Relaxed crystal structures

Ca3Ag2Cl8 (C2/m), relaxed in r2SCAN:
{"group": "C2/m", "cell": {"a": 12.712, "b": 8.32, "c": 7.171, "beta": 112.41}, "sites": [["Ag", "4i", 0.372, 0, 0.9101], ["Ca", "2a", 0, 0, 0], ["Ca", "4h", 0, 0.2537, 0.5], ["Cl", "4i", 0.1211, 0, 0.7465], ["Cl", "4i", 0.3761, 0, 0.2685], ["Cl", "8j", 0.1213, 0.2339, 0.2587]]}

Ca3Ag2Cl8 (R-3m), relaxed in r2SCAN:
{"group": "R-3m", "cell": {"a": 7.899, "c": 19.636}, "sites": [["Ca", "9e", 0.5, 0, 0], ["Ag", "6c", 0, 0, 0.1567], ["Cl", "6c", 0, 0, 0.4079], ["Cl", "18h", 0.827, 0.173, 0.0797]]}

Na2Ca3Cl8 (R-3m), relaxed in r2SCAN:
{"group": "R-3m", "cell": {"a": 7.981, "c": 20.026}, "sites": [["Ca", "9e", 0.5, 0, 0], ["Na", "6c", 0, 0, 0.155], ["Cl", "6c", 0, 0, 0.4065], ["Cl", "18h", 0.824, 0.176, 0.0779]]}

KCaI3 (Cmcm), relaxed in r2SCAN:
{"group": "Cmcm", "cell": {"a": 4.581, "b": 15.236, "c": 11.673}, "sites": [["K", "4c", 0, 0.252, 0.25], ["Ca", "4a", 0, 0, 0], ["I", "4c", 0, 0.9272, 0.25], ["I", "8f", 0, 0.3641, 0.5572]]}
